Relaxed structures: In(101) on Al2O3(100) (β-gallia structure)

The metal film is strained to fit the substrate, and the learned potential PET-MAD placed it. DFT then relaxed the substrate's upper half and the film's two nearest planes, with the rest of the film rigid.

The strained film alone (28 In atoms), relaxed in r2SCAN+rVV10:
28
Lattice="-5.8096 0 0 -2.9048 -11.2227 0 0 0 32.2256" pbc="T T F"
In -3.804 -9.088 18.286
In -6.715 -7.449 18.281
In -6.719 -4.243 18.32
In -3.805 -2.65 18.319
In -0.913 -1.079 18.331
In -6.711 -10.645 18.408
In -3.806 -5.88 18.425
In -2.843 -10.789 21.091
In -5.724 -9.175 21.103
In -2.822 -7.594 21.105
In -5.753 -5.986 21.096
In -2.826 -4.365 21.105
In -5.727 -2.777 21.102
In -2.833 -1.173 21.108
In -4.784 -10.81 23.768
In -7.689 -9.206 23.768
In -4.784 -7.603 23.768
In -1.879 -6 23.768
In -4.784 -4.396 23.768
In -1.879 -2.793 23.768
In -4.784 -1.19 23.768
In -6.532 -10.81 26.468
In -3.627 -9.206 26.468
In -6.532 -7.603 26.468
In -3.627 -6 26.468
In -6.532 -4.397 26.468
In -3.627 -2.793 26.468
In -0.723 -1.19 26.468

The substrate's slab alone (32 Al and 48 O atoms), relaxed in r2SCAN+rVV10:
80
Lattice="-5.8096 0 0 -2.9048 -11.2227 0 0 0 32.2256" pbc="T T F"
O -5.81 -10.984 5.529
O -2.905 -10.984 5.529
O -5.81 -8.537 5.5
O -2.905 -8.537 5.5
O -5.81 -5.373 5.529
O -2.905 -5.373 5.529
O -5.81 -2.925 5.5
O -2.905 -2.925 5.5
Al -7.262 -9.756 5.748
Al -4.357 -9.756 5.748
Al -4.357 -4.144 5.748
Al -1.452 -4.144 5.748
Al -5.81 -6.962 6.349
Al -2.905 -6.962 6.349
Al -5.81 -1.35 6.349
Al -2.905 -1.35 6.349
O -7.262 -6.982 7.364
O -4.357 -6.982 7.364
O -4.357 -1.371 7.364
O -1.453 -1.371 7.364
O -7.262 -9.726 7.563
O -4.357 -9.726 7.563
O -4.357 -4.115 7.563
O -1.453 -4.115 7.563
Al -5.81 -9.764 8.522
Al -2.905 -9.764 8.522
Al -5.81 -4.153 8.522
Al -2.905 -4.153 8.522
Al -7.262 -6.885 9.262
Al -4.357 -6.885 9.262
O -5.81 -5.707 9.298
O -2.905 -5.707 9.298
Al -4.357 -1.273 9.262
Al -1.452 -1.273 9.262
O -5.81 -0.096 9.298
O -2.905 -0.096 9.298
O -5.81 -8.24 9.436
O -2.905 -8.24 9.436
O -5.81 -2.629 9.436
O -2.905 -2.629 9.436
O -7.262 -7.059 11.191
O -4.357 -7.059 11.191
O -4.357 -1.447 11.191
O -1.453 -1.447 11.191
O -7.263 -9.569 11.304
O -4.358 -9.569 11.304
O -4.358 -3.957 11.304
O -1.453 -3.957 11.304
Al -5.81 -8.399 11.383
Al -2.905 -8.399 11.383
Al -5.81 -2.787 11.383
Al -2.905 -2.787 11.383
Al -7.262 -11.128 12.082
Al -4.357 -11.128 12.082
Al -4.357 -5.516 12.082
Al -1.452 -5.516 12.082
O -5.809 -11.165 13.048
O -2.904 -11.165 13.048
O -5.809 -5.554 13.048
O -2.904 -5.554 13.048
O -5.81 -8.307 13.268
O -2.905 -8.307 13.268
O -5.81 -2.696 13.268
O -2.905 -2.696 13.268
Al -7.263 -8.325 14.28
Al -4.358 -8.325 14.28
Al -4.358 -2.714 14.28
Al -1.453 -2.714 14.28
Al -5.81 -11.141 14.864
Al -2.905 -11.141 14.864
Al -5.81 -5.53 14.864
Al -2.905 -5.53 14.864
O -7.262 -9.915 15.093
O -4.357 -9.915 15.093
O -7.262 -6.748 15.118
O -4.357 -6.748 15.118
O -4.357 -4.304 15.093
O -1.452 -4.304 15.093
O -4.357 -1.137 15.118
O -1.453 -1.137 15.118

The strained film alone (28 In atoms), relaxed in r2SCAN+rVV10:
28
Lattice="-5.8096 0 0 -2.9048 -11.2227 0 0 0 32.2256" pbc="T T F"
In -6.738 -10.749 17.378
In -3.833 -9.146 17.378
In -6.738 -7.543 17.378
In -3.833 -5.94 17.378
In -6.738 -4.337 17.378
In -3.833 -2.733 17.378
In -0.928 -1.13 17.378
In -2.82 -10.782 20.121
In -5.725 -9.179 20.121
In -2.82 -7.576 20.121
In -5.725 -5.972 20.121
In -2.82 -4.369 20.121
In -5.725 -2.766 20.121
In -2.82 -1.163 20.121
In -4.565 -10.778 22.789
In -7.47 -9.175 22.789
In -4.565 -7.571 22.789
In -1.66 -5.968 22.789
In -4.565 -4.365 22.789
In -1.66 -2.761 22.789
In -4.565 -1.158 22.789
In -6.313 -10.778 25.488
In -3.408 -9.175 25.488
In -6.313 -7.571 25.488
In -3.408 -5.968 25.488
In -6.313 -4.365 25.488
In -3.409 -2.761 25.488
In -0.504 -1.158 25.488
